Relaxed structures from a DFT study of these cases:
- Pd in place of one Ir atom in the top plane of the Ir(111) surface
- Pd in place of one Ir atom 2.2 Å below the Ir(111) surface
- Pd in place of one Ir atom 4.4 Å below the Ir(111) surface

They can include metastable forms, forms that only their symmetry keeps from distorting, and reference structures, such as a clean host or a free molecule. Many lattices were held, and may come from another functional. Learned potentials proposed many of the starting structures, and made any amorphous part.

A slab (53 Ir and 1 Pd atoms), relaxed in rev-vdW-DF2 with the first 18 atoms held:
54
Lattice="8.1915 0 0 -4.0958 7.0941 0 0 0 24.6" pbc="T T F"
Ir 1.365 0.788 5.5
Ir 4.096 0.788 5.5
Ir 6.826 0.788 5.5
Ir 0 3.153 5.5
Ir 2.731 3.153 5.5
Ir 5.461 3.153 5.5
Ir -1.365 5.518 5.5
Ir 1.365 5.518 5.5
Ir 4.096 5.518 5.5
Ir 0 0 7.73
Ir 2.731 0 7.73
Ir 5.461 0 7.73
Ir -1.365 2.365 7.73
Ir 1.365 2.365 7.73
Ir 4.096 2.365 7.73
Ir -2.73 4.729 7.73
Ir 0 4.729 7.73
Ir 2.73 4.729 7.73
Ir 0.001 1.576 9.936
Ir 2.731 1.576 9.938
Ir 5.46 1.576 9.936
Ir 1.366 3.941 9.936
Ir 4.095 3.941 9.936
Ir -2.731 6.307 9.936
Ir 0 6.307 9.936
Ir 2.731 6.306 9.94
Ir -1.365 3.941 9.957
Ir 1.363 0.787 12.169
Ir 4.097 0.787 12.169
Ir 6.826 0.789 12.166
Ir 0.004 3.15 12.177
Ir 5.456 3.15 12.177
Ir 2.73 3.155 12.169
Ir -1.366 5.523 12.177
Ir 1.364 5.517 12.166
Ir 4.096 5.517 12.166
Ir 0.007 0.004 14.389
Ir 2.729 0.01 14.388
Ir 5.452 0.004 14.389
Ir -1.366 2.368 14.378
Ir 1.373 2.359 14.388
Ir 4.085 2.358 14.388
Ir -2.729 4.727 14.378
Ir -0.004 4.727 14.378
Ir 2.729 4.72 14.389
Ir -0.037 1.573 16.56
Ir 5.497 1.574 16.56
Ir -1.366 3.941 16.561
Ir 1.348 3.974 16.56
Ir 4.111 3.974 16.559
Ir -2.752 6.276 16.56
Ir 0.02 6.275 16.56
Ir 2.73 6.306 16.571
Pd 2.73 1.576 16.708

A slab (53 Ir and 1 Pd atoms), relaxed in rev-vdW-DF2 with the first 18 atoms held:
54
Lattice="8.1915 0 0 -4.0958 7.0941 0 0 0 24.6" pbc="T T F"
Ir 1.365 0.788 5.5
Ir 4.096 0.788 5.5
Ir 6.826 0.788 5.5
Ir 0 3.153 5.5
Ir 2.731 3.153 5.5
Ir 5.461 3.153 5.5
Ir -1.365 5.518 5.5
Ir 1.365 5.518 5.5
Ir 4.096 5.518 5.5
Ir 0 0 7.73
Ir 2.731 0 7.73
Ir 5.461 0 7.73
Ir -1.365 2.365 7.73
Ir 1.365 2.365 7.73
Ir 4.096 2.365 7.73
Ir -2.73 4.729 7.73
Ir 0 4.729 7.73
Ir 2.73 4.729 7.73
Ir -0.007 1.573 9.938
Ir 2.737 1.572 9.938
Ir 5.461 1.58 9.94
Ir -1.363 3.94 9.938
Ir 1.365 3.949 9.938
Ir 4.093 3.94 9.938
Ir -2.731 6.308 9.938
Ir -0.003 6.304 9.94
Ir 2.733 6.304 9.94
Ir 1.365 0.784 12.172
Ir 4.081 0.797 12.156
Ir 6.841 0.797 12.156
Ir 5.461 3.145 12.173
Ir -0.004 3.155 12.172
Ir 2.734 3.155 12.172
Ir -1.358 5.522 12.173
Ir 1.365 5.5 12.156
Ir 4.089 5.521 12.173
Ir 0.018 -0.001 14.391
Ir 2.713 0 14.391
Pd 5.462 0 14.376
Ir -1.357 2.38 14.391
Ir 1.365 2.365 14.388
Ir 4.087 2.381 14.391
Ir -2.73 4.73 14.399
Ir -0.009 4.715 14.391
Ir 2.74 4.715 14.391
Ir -0.041 1.554 16.568
Ir 2.769 1.554 16.568
Ir 5.46 1.627 16.585
Ir -1.327 3.92 16.579
Ir 4.057 3.919 16.58
Ir 1.364 3.987 16.568
Ir -0.043 6.282 16.585
Ir 2.773 6.281 16.585
Ir -2.73 6.351 16.58

A slab (53 Ir and 1 Pd atoms), relaxed in rev-vdW-DF2 with the first 18 atoms held:
54
Lattice="8.1915 0 0 -4.0958 7.0941 0 0 0 24.6" pbc="T T F"
Ir 1.365 0.788 5.5
Ir 4.096 0.788 5.5
Ir 6.826 0.788 5.5
Ir 0 3.153 5.5
Ir 2.731 3.153 5.5
Ir 5.461 3.153 5.5
Ir -1.365 5.518 5.5
Ir 1.365 5.518 5.5
Ir 4.096 5.518 5.5
Ir 0 0 7.73
Ir 2.731 0 7.73
Ir 5.461 0 7.73
Ir -1.365 2.365 7.73
Ir 1.365 2.365 7.73
Ir 4.096 2.365 7.73
Ir -2.73 4.729 7.73
Ir 0 4.729 7.73
Ir 2.73 4.729 7.73
Ir 0.001 1.577 9.936
Ir 2.731 1.569 9.94
Ir 5.46 1.577 9.936
Ir -1.365 3.93 9.924
Ir 1.359 3.945 9.94
Ir 4.102 3.945 9.94
Ir -2.74 6.311 9.924
Ir 0.009 6.311 9.924
Ir 2.731 6.305 9.936
Ir 1.356 0.806 12.17
Ir 4.106 0.806 12.17
Ir 6.827 0.789 12.173
Ir 0.011 3.136 12.17
Ir 5.451 3.136 12.17
Ir 2.731 3.153 12.172
Pd -1.365 5.518 12.165
Ir 1.386 5.518 12.171
Ir 4.076 5.518 12.171
Ir 2.731 0.005 14.411
Ir -1.365 2.371 14.385
Ir 1.366 2.365 14.391
Ir 4.096 2.365 14.391
Ir 0.005 4.727 14.411
Ir 2.731 4.729 14.391
Ir 5.457 4.728 14.411
Ir -4.09 7.091 14.386
Ir 1.36 7.091 14.386
Ir -0.003 1.575 16.571
Ir 2.731 1.585 16.574
Ir 5.466 1.576 16.571
Ir -1.365 3.939 16.577
Ir 1.374 3.938 16.574
Ir 4.088 3.937 16.574
Ir -2.732 6.308 16.578
Ir 0.003 6.308 16.578
Ir 2.731 6.31 16.57
